Relaxed structures from a DFT study of the fcc Cu(111) / D023 Al3Zr(114) junction

They can include metastable forms and reference structures, such as a clean host or a free molecule. Learned potentials proposed many of the starting structures, and made any amorphous part.

The stack (Al60Cu110Zr20), relaxed in r2SCAN under constraints:
190
Lattice="10.8537 0 0 -3.2386 10.9828 0 0 0 34" pbc="T T F"
Cu 2.879 0.448 6.5
Cu 7.171 0.947 6.5
Cu 0.611 1.446 6.5
Cu 4.904 1.945 6.5
Cu 9.197 2.444 6.5
Cu 2.636 2.944 6.5
Cu 6.929 3.443 6.5
Cu 0.368 3.942 6.5
Cu 4.661 4.441 6.5
Cu 8.954 4.941 6.5
Cu 2.393 5.44 6.5
Cu 6.686 5.939 6.5
Cu 0.125 6.438 6.5
Cu 4.418 6.937 6.5
Cu -2.142 7.437 6.5
Cu 2.15 7.936 6.5
Cu 6.443 8.435 6.5
Cu -0.117 8.934 6.5
Cu 4.176 9.434 6.5
Cu -2.385 9.933 6.5
Cu 1.908 10.432 6.5
Cu 6.201 10.931 6.5
Cu 1.444 0.258 8.58
Cu 5.737 0.757 8.58
Cu 10.03 1.257 8.58
Cu 3.469 1.756 8.58
Cu 7.762 2.255 8.58
Cu 1.202 2.754 8.58
Cu 5.494 3.254 8.58
Cu -1.066 3.753 8.58
Cu 3.227 4.252 8.58
Cu 7.52 4.751 8.58
Cu 0.959 5.25 8.58
Cu 5.252 5.75 8.58
Cu -1.309 6.249 8.58
Cu 2.984 6.748 8.58
Cu 7.277 7.247 8.58
Cu 0.716 7.746 8.58
Cu 5.009 8.246 8.58
Cu -1.552 8.745 8.58
Cu 2.741 9.244 8.58
Cu 7.034 9.743 8.58
Cu 0.473 10.243 8.58
Cu 4.766 10.742 8.58
Cu 2.035 1.554 10.644
Cu 1.781 4.047 10.604
Cu -0.479 5.064 10.644
Cu 3.835 5.547 10.611
Cu 1.547 6.568 10.615
Cu 5.88 7.052 10.621
Cu -0.719 7.567 10.645
Cu 3.602 8.068 10.621
Cu 1.312 9.072 10.626
Cu -0.957 10.058 10.646
Cu 0.018 0.073 10.659
Cu 4.315 0.566 10.68
Cu 8.605 1.07 10.678
Cu 6.339 2.061 10.703
Cu -0.24 2.557 10.676
Cu 4.067 3.043 10.654
Cu 8.354 3.57 10.704
Cu 6.097 4.543 10.654
Cu 8.12 6.067 10.673
Cu 7.886 8.571 10.666
Cu 5.617 9.555 10.659
Cu 3.351 10.557 10.674
Cu 2.37 5.349 12.588
Cu 4.491 6.846 12.612
Cu 2.174 7.898 12.621
Cu 2.865 0.363 12.739
Cu 2.583 2.874 12.678
Cu 0.335 3.902 12.709
Cu 4.636 4.317 12.708
Cu 6.673 5.796 12.736
Cu 0.109 6.415 12.697
Cu 6.472 8.324 12.73
Cu -0.098 8.892 12.72
Cu 6.228 10.841 12.743
Cu 7.209 0.85 12.798
Cu 0.611 1.373 12.763
Cu 4.897 1.83 12.8
Cu 9.182 2.394 12.8
Cu 6.901 3.335 12.844
Cu 8.939 4.922 12.778
Cu -2.136 7.397 12.765
Cu 4.234 9.346 12.766
Cu -2.363 9.881 12.764
Cu 1.943 10.338 12.756
Cu 3.067 6.665 14.459
Cu 3.287 1.753 14.749
Cu 3.082 4.209 14.744
Cu 0.984 5.349 14.699
Cu 10.008 1.185 14.818
Cu 1.038 2.798 14.831
Cu -1.115 3.839 14.841
Cu 5.161 5.518 14.813
Cu 7.284 6.982 14.795
Cu 0.893 7.79 14.762
Cu 7.098 9.518 14.813
Cu 5.826 0.598 14.864
Cu -1.257 6.298 14.902
Cu 5.115 7.984 14.887
Cu -1.432 8.712 14.86
Cu 2.947 9.109 14.861
Cu 0.55 10.262 14.851
Cu 4.913 10.576 14.943
Cu 1.389 0.202 14.973
Cu 7.739 2.127 15.012
Cu 5.35 3.079 14.961
Cu 7.44 4.579 14.979
Al 0.776 4.53 16.925
Al 1.591 1.807 16.998
Al 3.904 3.995 17.03
Al 8.754 5.305 17.014
Zr 2.735 6.657 16.987
Al -0.098 7.316 16.953
Al 1.896 9.425 16.971
Al -0.865 10.087 16.999
Al 7.095 10.811 16.955
Al 7.302 0.566 17.116
Zr 4.356 1.165 17.1
Al 6.633 3.254 17.109
Al 5.812 6.12 17.069
Al 4.857 8.861 17.116
Zr 9.566 2.551 17.192
Zr 7.929 8.09 17.154
Zr 2.059 3.488 19.312
Zr 0.402 8.973 19.349
Al 5.818 0.079 19.418
Al 2.936 0.77 19.437
Al 0.042 1.458 19.399
Al 7.928 2.146 19.424
Al 5.038 2.834 19.436
Al -0.768 4.219 19.375
Al 4.215 5.599 19.396
Al 1.319 6.255 19.371
Al -1.594 6.947 19.377
Al 6.311 7.655 19.403
Al 3.389 8.324 19.391
Al -2.406 9.707 19.384
Zr 7.244 4.929 19.464
Zr 5.617 10.425 19.458
Zr 1.298 0.335 21.676
Al 5.595 4.472 21.741
Zr -0.309 5.828 21.661
Al 3.97 9.959 21.735
Al 9.346 1.049 21.768
Zr 6.53 1.759 21.837
Al 3.511 2.426 21.778
Al 0.619 3.117 21.782
Al 8.542 3.798 21.762
Al 2.713 5.161 21.762
Al 7.728 6.543 21.762
Zr 4.91 7.249 21.824
Al 1.893 7.909 21.766
Al -1.018 8.601 21.786
Al 6.911 9.288 21.766
Al 1.087 10.65 21.78
Al 7.816 0.634 24.117
Al 4.898 1.315 24.112
Al 1.986 2.005 24.116
Zr 9.83 2.671 24.06
Al 7.006 3.379 24.117
Al 1.173 4.754 24.119
Al 9.114 5.443 24.123
Al 6.196 6.125 24.117
Al 3.278 6.807 24.112
Al 0.366 7.497 24.116
Zr 8.211 8.163 24.06
Al 5.387 8.871 24.117
Al -0.446 10.245 24.119
Al 7.495 10.935 24.123
Zr 4.182 4.087 24.175
Zr 2.563 9.579 24.175
Zr 7.504 5.007 26.415
Zr 5.885 10.498 26.415
Al 6.299 0.223 26.473
Zr 3.475 0.931 26.53
Al 0.466 1.597 26.474
Al 8.407 2.287 26.478
Al 5.489 2.969 26.473
Al 2.571 3.65 26.467
Al -0.341 4.34 26.471
Al 4.68 5.714 26.473
Zr 1.855 6.422 26.53
Al -1.153 7.089 26.474
Al 6.788 7.778 26.478
Al 3.87 8.46 26.473
Al 0.952 9.142 26.467
Al -1.96 9.832 26.471

The stack (Al60Cu110Zr20), relaxed in r2SCAN under constraints:
190
Lattice="10.8537 0 0 -3.2386 10.9828 0 0 0 34" pbc="T T F"
Cu 2.879 0.448 6.5
Cu 7.171 0.947 6.5
Cu 0.611 1.446 6.5
Cu 4.904 1.945 6.5
Cu 9.197 2.444 6.5
Cu 2.636 2.944 6.5
Cu 6.929 3.443 6.5
Cu 0.368 3.942 6.5
Cu 4.661 4.441 6.5
Cu 8.954 4.941 6.5
Cu 2.393 5.44 6.5
Cu 6.686 5.939 6.5
Cu 0.125 6.438 6.5
Cu 4.418 6.937 6.5
Cu -2.142 7.437 6.5
Cu 2.15 7.936 6.5
Cu 6.443 8.435 6.5
Cu -0.117 8.934 6.5
Cu 4.176 9.434 6.5
Cu -2.385 9.933 6.5
Cu 1.908 10.432 6.5
Cu 6.201 10.931 6.5
Cu 1.444 0.258 8.58
Cu 5.737 0.757 8.58
Cu 10.03 1.257 8.58
Cu 3.469 1.756 8.58
Cu 7.762 2.255 8.58
Cu 1.202 2.754 8.58
Cu 5.494 3.254 8.58
Cu -1.066 3.753 8.58
Cu 3.227 4.252 8.58
Cu 7.52 4.751 8.58
Cu 0.959 5.25 8.58
Cu 5.252 5.75 8.58
Cu -1.309 6.249 8.58
Cu 2.984 6.748 8.58
Cu 7.277 7.247 8.58
Cu 0.716 7.746 8.58
Cu 5.009 8.246 8.58
Cu -1.552 8.745 8.58
Cu 2.741 9.244 8.58
Cu 7.034 9.743 8.58
Cu 0.473 10.243 8.58
Cu 4.766 10.742 8.58
Cu 8.34 3.532 10.62
Cu -0.47 5.038 10.618
Cu 8.11 6.056 10.605
Cu 1.567 6.555 10.618
Cu -0.708 7.567 10.614
Cu 7.856 8.569 10.649
Cu 1.316 9.06 10.64
Cu 0.014 0.065 10.675
Cu 4.308 0.572 10.659
Cu 8.596 1.052 10.668
Cu 2.033 1.559 10.683
Cu 6.327 2.06 10.67
Cu -0.235 2.543 10.674
Cu 4.053 3.075 10.667
Cu 1.791 4.054 10.659
Cu 6.081 4.558 10.654
Cu 3.818 5.575 10.669
Cu 5.845 7.072 10.653
Cu 3.586 8.079 10.653
Cu 5.605 9.556 10.675
Cu -0.956 10.061 10.652
Cu 3.342 10.557 10.669
Cu 8.908 4.816 12.608
Cu 0.132 6.337 12.612
Cu -2.147 7.382 12.623
Cu 4.881 1.905 12.736
Cu 9.144 2.349 12.744
Cu 0.331 3.821 12.746
Cu 4.627 4.428 12.741
Cu 2.347 5.345 12.745
Cu 6.695 5.905 12.681
Cu 4.41 6.929 12.738
Cu 2.156 7.832 12.694
Cu -0.085 8.856 12.706
Cu 1.929 10.343 12.723
Cu 2.912 0.355 12.768
Cu 7.168 0.881 12.781
Cu 0.594 1.33 12.793
Cu 2.594 2.847 12.768
Cu 6.894 3.381 12.753
Cu 6.443 8.39 12.811
Cu 4.199 9.384 12.792
Cu -2.364 9.844 12.753
Cu 6.199 10.853 12.782
Cu -1.348 6.116 14.495
Cu 5.325 5.857 14.745
Cu 0.743 7.471 14.742
Cu 5.679 0.714 14.765
Cu 5.406 3.341 14.811
Cu 9.592 3.681 14.818
Cu 3.105 4.143 14.829
Cu 7.465 4.81 14.814
Cu 0.798 5.047 14.834
Cu 3.013 6.561 14.842
Cu 7.408 7.287 14.822
Cu -1.405 8.578 14.758
Cu 2.789 9.016 14.784
Cu 1.574 0.098 14.856
Cu 9.9 1.241 14.865
Cu 3.459 1.686 14.919
Cu 7.568 2.26 14.948
Cu 1.082 2.585 14.917
Cu 7.147 9.77 14.939
Cu 0.609 10.045 14.872
Cu 5.117 8.261 15.034
Cu 4.744 10.72 14.972
Al 3.265 0.146 16.998
Al 5.424 2.153 16.966
Al 2.498 2.903 17.001
Al -0.226 3.593 17.011
Al 1.744 5.696 16.951
Al 3.758 7.682 17.007
Al 0.813 8.449 16.954
Al -2.167 9.052 16.968
Al 8.361 1.402 17.125
Al 7.527 4.105 17.116
Zr 4.504 4.892 17.084
Zr -1.188 6.318 17.066
Al 6.605 6.922 17.098
Al 5.835 9.699 17.121
Zr 2.857 10.389 17.104
Zr 0.426 0.821 17.194
Zr 3.789 1.751 19.348
Zr 2.15 7.261 19.338
Al 9.676 0.371 19.434
Al 6.764 1.077 19.426
Al 0.98 2.468 19.404
Al 5.964 3.815 19.425
Al 3.047 4.524 19.416
Al 0.162 5.212 19.351
Al 8.072 5.865 19.377
Al 5.137 6.566 19.425
Al -0.678 7.945 19.351
Al 4.329 9.311 19.44
Al 1.416 10.017 19.432
Al -1.47 10.683 19.387
Zr 9.015 3.154 19.451
Zr 7.354 8.642 19.474
Al 7.345 2.716 21.741
Zr 1.431 4.083 21.677
Al 5.715 8.202 21.749
Zr -0.202 9.563 21.674
Zr 8.274 0.003 21.846
Al 5.255 0.67 21.786
Al 2.351 1.363 21.793
Al -0.568 2.043 21.769
Al 4.456 3.412 21.778
Al -1.376 4.791 21.756
Zr 6.661 5.495 21.83
Al 3.632 6.163 21.786
Al 0.717 6.853 21.78
Al -2.186 7.523 21.763
Al 2.825 8.899 21.783
Al -3.002 10.273 21.775
Al 3.731 0.25 24.123
Zr 0.722 0.917 24.067
Al 8.751 1.625 24.125
Al 2.918 2.999 24.127
Al 0.006 3.689 24.131
Al 7.942 4.37 24.125
Al 5.024 5.052 24.119
Al 2.112 5.742 24.123
Zr -0.897 6.408 24.067
Al 7.132 7.116 24.125
Al 1.299 8.49 24.127
Al -1.613 9.18 24.131
Al 6.322 9.862 24.125
Al 3.404 10.544 24.119
Zr 5.927 2.333 24.183
Zr 4.308 7.824 24.183
Zr 9.249 3.252 26.423
Zr 7.63 8.743 26.423
Al 10.153 0.532 26.486
Al 7.235 1.214 26.48
Al 4.317 1.896 26.474
Al 1.404 2.586 26.479
Al 6.425 3.96 26.48
Zr 3.601 4.668 26.538
Al 0.592 5.334 26.482
Al 8.533 6.024 26.486
Al 5.615 6.705 26.48
Al 2.697 7.387 26.474
Al -0.215 8.077 26.479
Al 4.806 9.451 26.48
Zr 1.982 10.159 26.538
Al -1.027 10.825 26.482

The stack (Al60Cu110Zr20), relaxed in r2SCAN under constraints:
190
Lattice="10.8537 0 0 -3.2386 10.9828 0 0 0 34" pbc="T T F"
Cu 2.879 0.448 6.5
Cu 7.171 0.947 6.5
Cu 0.611 1.446 6.5
Cu 4.904 1.945 6.5
Cu 9.197 2.444 6.5
Cu 2.636 2.944 6.5
Cu 6.929 3.443 6.5
Cu 0.368 3.942 6.5
Cu 4.661 4.441 6.5
Cu 8.954 4.941 6.5
Cu 2.393 5.44 6.5
Cu 6.686 5.939 6.5
Cu 0.125 6.438 6.5
Cu 4.418 6.937 6.5
Cu -2.142 7.437 6.5
Cu 2.15 7.936 6.5
Cu 6.443 8.435 6.5
Cu -0.117 8.934 6.5
Cu 4.176 9.434 6.5
Cu -2.385 9.933 6.5
Cu 1.908 10.432 6.5
Cu 6.201 10.931 6.5
Cu 1.444 0.258 8.58
Cu 5.737 0.757 8.58
Cu 10.03 1.257 8.58
Cu 3.469 1.756 8.58
Cu 7.762 2.255 8.58
Cu 1.202 2.754 8.58
Cu 5.494 3.254 8.58
Cu -1.066 3.753 8.58
Cu 3.227 4.252 8.58
Cu 7.52 4.751 8.58
Cu 0.959 5.25 8.58
Cu 5.252 5.75 8.58
Cu -1.309 6.249 8.58
Cu 2.984 6.748 8.58
Cu 7.277 7.247 8.58
Cu 0.716 7.746 8.58
Cu 5.009 8.246 8.58
Cu -1.552 8.745 8.58
Cu 2.741 9.244 8.58
Cu 7.034 9.743 8.58
Cu 0.473 10.243 8.58
Cu 4.766 10.742 8.58
Cu 4.288 0.566 10.641
Cu 8.59 1.028 10.624
Cu 6.325 2.05 10.624
Cu -0.223 2.549 10.639
Cu 4.053 3.078 10.647
Cu 8.366 3.549 10.6
Cu 1.802 4.062 10.639
Cu 6.092 4.574 10.636
Cu -0.463 5.068 10.631
Cu 3.82 5.582 10.643
Cu 1.555 6.561 10.645
Cu 0.006 0.055 10.703
Cu 2.03 1.562 10.667
Cu 8.107 6.062 10.654
Cu 5.849 7.057 10.674
Cu -0.713 7.561 10.652
Cu 3.583 8.055 10.675
Cu 7.873 8.552 10.676
Cu 1.307 9.047 10.652
Cu 5.603 9.541 10.687
Cu -0.967 10.045 10.687
Cu 3.328 10.532 10.655
Cu 9.162 2.284 12.629
Cu 6.952 3.374 12.622
Cu 8.962 4.839 12.645
Cu 7.133 0.843 12.708
Cu 4.862 1.91 12.667
Cu 0.371 3.853 12.674
Cu 4.651 4.432 12.683
Cu 2.397 5.36 12.725
Cu 0.154 6.36 12.724
Cu -2.116 7.335 12.741
Cu 2.156 7.846 12.735
Cu 1.865 10.377 12.704
Cu 2.836 0.379 12.763
Cu 0.576 1.353 12.793
Cu 2.595 2.88 12.756
Cu 6.699 5.873 12.795
Cu 4.438 6.87 12.787
Cu 6.454 8.339 12.78
Cu -0.096 8.844 12.767
Cu 4.161 9.348 12.785
Cu -2.397 9.827 12.808
Cu 6.155 10.817 12.816
Cu 5.561 3.311 14.596
Cu 9.742 3.513 14.578
Cu 5.612 0.814 14.738
Cu 7.683 2.192 14.734
Cu -1.205 6.001 14.746
Cu 3.408 1.75 14.812
Cu 3.323 4.178 14.839
Cu 7.622 4.655 14.779
Cu 1 5.012 14.808
Cu 3.035 6.616 14.832
Cu 2.618 9.227 14.764
Cu 1.355 0.148 14.918
Cu 1.089 2.594 14.904
Cu 7.435 7.174 14.939
Cu 0.788 7.564 14.9
Cu 5.01 8.198 14.897
Cu -1.452 8.574 14.857
Cu 6.969 9.636 14.921
Cu 0.399 10.214 14.878
Cu 9.853 1.095 14.97
Cu 5.413 5.75 15.025
Cu 4.554 10.686 14.97
Al 2.968 0.629 16.976
Zr 4.971 2.66 17.042
Al 2.172 3.406 16.959
Al 4.134 5.42 17.024
Al 1.32 6.155 16.973
Al -1.611 6.852 16.964
Al 0.519 8.859 17.006
Al 2.682 10.894 16.974
Al 0.237 1.361 17.059
Al 8.013 1.933 17.119
Zr -0.723 4.097 17.095
Al 7.051 4.791 17.132
Al 6.257 7.5 17.114
Zr 3.322 8.148 17.112
Al 5.608 10.194 17.124
Zr -2.329 9.573 17.214
Zr 1.021 10.492 19.345
Al 1.449 0.237 19.414
Al 6.429 1.587 19.415
Al 3.519 2.28 19.401
Al 0.623 2.978 19.375
Al 8.533 3.649 19.391
Al 5.596 4.333 19.423
Zr 2.61 5.009 19.365
Al -0.207 5.715 19.368
Al 4.79 7.073 19.441
Al 1.893 7.775 19.446
Al -0.994 8.454 19.405
Al 6.895 9.13 19.437
Al 3.997 9.829 19.432
Zr 9.475 0.933 19.469
Zr 7.823 6.429 19.469
Zr 1.903 1.849 21.683
Zr 0.268 7.33 21.685
Al 7.81 0.485 21.75
Al 4.926 1.179 21.78
Al 9.943 2.56 21.769
Zr 7.125 3.263 21.835
Al 4.103 3.926 21.79
Al 1.185 4.618 21.795
Al 9.13 5.295 21.772
Al 6.185 5.972 21.753
Al 3.295 6.665 21.794
Al 8.319 8.041 21.781
Al 2.486 9.42 21.793
Al -0.412 10.114 21.802
Al 7.515 10.795 21.778
Zr 5.502 8.754 21.851
Al 3.386 0.767 24.134
Al 0.474 1.457 24.139
Al 8.41 2.139 24.133
Al 5.492 2.821 24.127
Al 2.58 3.51 24.131
Zr -0.429 4.177 24.075
Al 7.6 4.885 24.133
Al 1.767 6.259 24.134
Al -1.145 6.948 24.139
Al 6.79 7.63 24.133
Al 3.872 8.312 24.127
Al 0.96 9.002 24.131
Zr -2.049 9.668 24.075
Al 5.981 10.376 24.133
Zr 6.395 0.101 24.191
Zr 4.776 5.592 24.191
Zr 9.717 1.02 26.43
Zr 8.098 6.512 26.43
Al 1.872 0.354 26.486
Al 6.893 1.728 26.488
Zr 4.069 2.436 26.546
Al 1.06 3.102 26.49
Al 9.001 3.792 26.494
Al 6.083 4.474 26.488
Al 3.165 5.156 26.482
Al 0.253 5.845 26.486
Al 5.274 7.22 26.488
Zr 2.449 7.927 26.546
Al -0.559 8.594 26.49
Al 7.382 9.284 26.494
Al 4.464 9.965 26.488
Al 1.546 10.647 26.482

The stack (Al60Cu109Zr20), relaxed in r2SCAN under constraints:
189
Lattice="10.8537 0 0 -3.2386 10.9828 0 0 0 34" pbc="T T F"
Cu 2.879 0.448 6.5
Cu 7.171 0.947 6.5
Cu 0.611 1.446 6.5
Cu 4.904 1.945 6.5
Cu 9.197 2.444 6.5
Cu 2.636 2.944 6.5
Cu 6.929 3.443 6.5
Cu 0.368 3.942 6.5
Cu 4.661 4.441 6.5
Cu 8.954 4.941 6.5
Cu 2.393 5.44 6.5
Cu 6.686 5.939 6.5
Cu 0.125 6.438 6.5
Cu 4.418 6.937 6.5
Cu -2.142 7.437 6.5
Cu 2.15 7.936 6.5
Cu 6.443 8.435 6.5
Cu -0.117 8.934 6.5
Cu 4.176 9.434 6.5
Cu -2.385 9.933 6.5
Cu 1.908 10.432 6.5
Cu 6.201 10.931 6.5
Cu 1.444 0.258 8.58
Cu 5.737 0.757 8.58
Cu 10.03 1.257 8.58
Cu 3.469 1.756 8.58
Cu 7.762 2.255 8.58
Cu 1.202 2.754 8.58
Cu 5.494 3.254 8.58
Cu -1.066 3.753 8.58
Cu 3.227 4.252 8.58
Cu 7.52 4.751 8.58
Cu 0.959 5.25 8.58
Cu 5.252 5.75 8.58
Cu -1.309 6.249 8.58
Cu 2.984 6.748 8.58
Cu 7.277 7.247 8.58
Cu 0.716 7.746 8.58
Cu 5.009 8.246 8.58
Cu -1.552 8.745 8.58
Cu 2.741 9.244 8.58
Cu 7.034 9.743 8.58
Cu 0.473 10.243 8.58
Cu 4.766 10.742 8.58
Cu 0.015 0.065 10.616
Cu 8.597 1.07 10.63
Cu -0.218 2.573 10.632
Cu 8.362 3.571 10.645
Cu -0.451 5.073 10.641
Cu 5.843 7.031 10.636
Cu 3.573 8.061 10.649
Cu 5.595 9.533 10.627
Cu 3.337 10.554 10.646
Cu 4.3 0.577 10.655
Cu 2.047 1.588 10.651
Cu 6.329 2.057 10.665
Cu 4.073 3.061 10.666
Cu 1.812 4.073 10.654
Cu 6.09 4.545 10.655
Cu 3.827 5.55 10.654
Cu 8.119 6.052 10.66
Cu 1.563 6.568 10.678
Cu -0.714 7.57 10.668
Cu 7.869 8.545 10.652
Cu 1.303 9.059 10.663
Cu -0.964 10.067 10.663
Cu 6.17 10.819 12.634
Cu 2.854 0.427 12.743
Cu 7.204 0.866 12.738
Cu 0.61 1.335 12.679
Cu 9.23 2.365 12.681
Cu 6.952 3.337 12.731
Cu 0.417 3.857 12.706
Cu 9.02 4.861 12.716
Cu 6.672 5.816 12.724
Cu 0.125 6.401 12.749
Cu 4.375 6.868 12.702
Cu 6.394 8.298 12.689
Cu 4.157 9.4 12.745
Cu -2.444 9.832 12.724
Cu 1.905 10.412 12.705
Cu 4.916 1.887 12.788
Cu 2.665 2.895 12.766
Cu 4.667 4.356 12.771
Cu 2.412 5.385 12.761
Cu 8.688 7.33 12.754
Cu 2.134 7.913 12.758
Cu -0.158 8.922 12.758
Cu 10.008 0.978 14.663
Cu 7.669 4.627 14.731
Cu 6.777 9.569 14.708
Cu 1.409 0.036 14.837
Cu 5.924 0.819 14.823
Cu 7.933 2.141 14.781
Cu 1.258 2.504 14.776
Cu -0.902 3.559 14.798
Cu 0.957 5.181 14.774
Cu 5.136 5.749 14.798
Cu 7.151 7.098 14.813
Cu 0.655 7.836 14.822
Cu 4.779 8.221 14.781
Cu -1.701 8.615 14.827
Cu 2.698 9.378 14.833
Cu 0.51 10.346 14.788
Cu 3.556 1.759 14.941
Cu 5.621 3.263 14.921
Cu -1.275 6.162 14.94
Cu 2.834 6.757 14.879
Cu 3.227 4.219 14.964
Zr 4.866 10.677 16.707
Al 2.131 1.07 16.945
Al 10.053 1.855 16.853
Al 9.275 4.547 16.937
Al 0.515 6.525 16.922
Al 8.51 7.244 16.949
Al 5.751 7.914 16.901
Al 7.738 10.054 16.866
Al 5.051 0.232 16.989
Al 6.962 2.354 16.983
Al 2.728 8.459 17.027
Al 4.257 3.111 17.056
Zr 1.31 3.808 17.122
Zr 6.511 5.185 17.051
Al 3.577 5.787 17.065
Zr -0.311 9.26 17.112
Al 9.533 0.106 19.219
Al 6.671 0.744 19.295
Al 0.778 2.14 19.297
Zr 8.806 2.874 19.252
Al -0.027 4.9 19.331
Al -0.819 7.637 19.328
Zr 7.229 8.374 19.273
Al 4.246 9.028 19.271
Al 1.325 9.688 19.332
Al -1.637 10.404 19.305
Zr 3.63 1.427 19.39
Al 5.836 3.523 19.375
Al 2.938 4.211 19.359
Al 7.936 5.592 19.376
Al 5.054 6.285 19.354
Zr 2.019 6.92 19.389
Zr 0.313 0.529 21.573
Zr -1.282 6.025 21.61
Al 8.157 1.192 21.676
Al 5.275 1.885 21.669
Al 2.325 2.558 21.69
Al -0.605 3.24 21.713
Al 7.36 3.933 21.71
Al 1.524 5.308 21.696
Al 6.544 6.693 21.711
Al 3.663 7.384 21.662
Al 0.724 8.055 21.696
Al -2.213 8.742 21.716
Al 5.731 9.438 21.675
Zr 2.726 10.093 21.74
Al -0.1 10.801 21.69
Zr 4.34 4.6 21.765
Al 4.673 0.233 24.043
Al 1.755 0.915 24.049
Al 9.697 1.605 24.045
Al 3.864 2.979 24.043
Zr 1.039 3.687 23.986
Al 8.884 4.353 24.042
Al 5.972 5.043 24.038
Al 3.054 5.725 24.043
Al 0.136 6.407 24.049
Al 8.078 7.096 24.045
Al 2.244 8.471 24.043
Zr -0.58 9.178 23.986
Al 7.265 9.845 24.042
Al 4.353 10.535 24.038
Zr 6.688 2.271 24.101
Zr 5.069 7.763 24.101
Zr 3.366 1.352 26.341
Zr 1.747 6.843 26.341
Al 6.19 0.644 26.398
Al 0.357 2.018 26.397
Al 8.298 2.708 26.393
Al 5.38 3.39 26.398
Al 2.462 4.072 26.404
Al -0.45 4.761 26.4
Al 4.571 6.136 26.398
Al -1.262 7.51 26.397
Al 6.679 8.199 26.393
Al 3.761 8.881 26.398
Al 0.843 9.563 26.404
Al -2.069 10.253 26.4
Zr 7.395 5.428 26.456
Zr 5.776 10.919 26.456
